V3Co2 (P4/mmm)

This crystal was built from V3Ru2 (P4/mmm; itself a constructed crystal) by replacing Ru by Co.

Quantum ESPRESSO relaxed the cell in PBEsol, with GBRV 1.5 ultrasoft PBEsol pseudopotentials, cutoffs of 45 Ry for the orbitals and 360 Ry for the density, and Gaussian smearing of 0.1 eV. That geometry also served for r2SCAN (VASP) and EV93 (VASP). A copy was also relaxed with the machine-learned potential PET-OMat-S.

Computing times, on virtual CPUs of a shared Intel Xeon server
Method | k-points | One run
PBEsol (Quantum ESPRESSO) | 10×10×2 | 7.9 min on 8 CPUs
EV93 (VASP) | 10×10×2 | not given
r2SCAN (VASP) | 10×10×2 | not given
PET-OMat-S | n/a | under 1 s on 1 CPU
PBEsol+DMFT (w2dynamics) | 12×12×2 | not given
One run is the wall time to compute the 10-atom cell from scratch, at fixed geometry with those k-points, plus any analysis of its bands, orbitals and charges, which differs between methods. DMFT's k-points and times are for primitive cells, which can have fewer atoms, and one run covers its bands and all the iterations of its loop.

EV93 is Engel and Vosko's GGA, whose exchange was fitted to atoms' potentials and not to energies. The density of states is a broadened average over interpolated bands, and can be 20% or more from the value at the Fermi level itself. The spins were started parallel, and another order may lie lower.

The crystal is tetragonal (P4/mmm). Its primitive cell in POSCAR format:
V3Co2
1.0
0 -2.0375 2.0375
0 2.0375 2.0375
-14.2419 0 0
V Co
6 4
Direct
0 0 0
0.5 0.5 0.5
0 0 0.1981
0 0 0.8019
0 0 0.399
0 0 0.601
0.5 0.5 0.0988
0.5 0.5 0.9012
0.5 0.5 0.2969
0.5 0.5 0.7031

Property | Method and value
Formation energy (eV/atom) | PBEsol gives −0.063, PET-OMat-S gives −0.092
Spin moment per atom (μB) | PBEsol gives 0.61, r2SCAN gives 0.69, EV93 gives 0.64
Volume per atom (Å³) | PBEsol gives 11.82, PET-OMat-S gives 12.38
Bulk modulus (GPa) | PET-OMat-S gives 190
Density of states at E_F (states/eV per atom) | PBEsol gives 1.17, r2SCAN gives 0.72, EV93 gives 0.96

It has no band gap in PBEsol, and the states at the Fermi level are mainly V d and Co d. Dynamical mean-field theory (PBEsol+DMFT in w2dynamics; U = 7.3 eV and J = 0.88 eV on Co d; U = 4.9 eV and J = 0.64 eV on V d) describes the paramagnet at 600 K. Such results depend on U and J. The paramagnet is a metal whose quasiparticles are damped, so its mass enhancement is rough. It has a mass enhancement of 1.9 and unscreened d moments of up to 0.8 μB.

At 0 K, PET-OMat-S finds no imaginary vibration in a supercell of 40 atoms.